Relaxed crystal structures

Ce2NiAl4Ge2 (I4/mmm), relaxed in r2SCAN:
{"group": "I4/mmm", "cell": {"a": 4.226, "c": 19.645}, "sites": [["Ce", "4e", 0, 0, 0.184], ["Ni", "2a", 0, 0, 0], ["Al", "8g", 0, 0.5, 0.0658], ["Ge", "4e", 0, 0, 0.3435]]}

NaNi2Al9 (P6/mmm), relaxed in r2SCAN:
{"group": "P6/mmm", "cell": {"a": 7.859, "c": 3.856}, "sites": [["Na", "1a", 0, 0, 0], ["Ni", "2c", "1/3", "2/3", 0], ["Al", "3f", 0.5, 0, 0], ["Al", "6m", 0.2113, 0.4226, 0.5]]}

Y3NiAl3Ge2 (P-62m), relaxed in r2SCAN:
{"group": "P-62m", "cell": {"a": 6.934, "c": 4.165}, "sites": [["Y", "3f", 0.4033, 0, 0], ["Ni", "1a", 0, 0, 0], ["Al", "3g", 0.7736, 0, 0.5], ["Ge", "2d", "1/3", "2/3", 0.5]]}

ZrVAl (Amm2), relaxed in r2SCAN:
{"group": "Amm2", "cell": {"a": 8.721, "b": 5.311, "c": 9.138}, "sites": [["Zr", "4c", 0.1844, 0, 0], ["Zr", "4c", 0.3097, 0, 0.3351], ["V", "2a", 0, 0, 0.4943], ["V", "2b", 0.5, 0, 0.8358], ["V", "4d", 0, 0.2304, 0.2539], ["Al", "4c", 0.2452, 0, 0.67], ["Al", "4e", 0.5, 0.2439, 0.0816]]}

LaNiAl4 (Pmma), relaxed in r2SCAN:
{"group": "Pmma", "cell": {"a": 7.722, "b": 4.01, "c": 7.107}, "sites": [["La", "2e", 0.25, 0, 0.3846], ["Ni", "2e", 0.25, 0, 0.8235], ["Al", "2a", 0, 0, 0], ["Al", "2f", 0.25, 0.5, 0.0465], ["Al", "4j", 0.0735, 0.5, 0.7104]]}

LaCoAl3Si (Pmma), relaxed in r2SCAN:
{"group": "Pmma", "cell": {"a": 7.923, "b": 3.89, "c": 6.905}, "sites": [["La", "2e", 0.25, 0, 0.367], ["Co", "2e", 0.25, 0, 0.8369], ["Al", "2a", 0, 0, 0], ["Si", "2f", 0.25, 0.5, 0.0342], ["Al", "4j", 0.0822, 0.5, 0.6987]]}
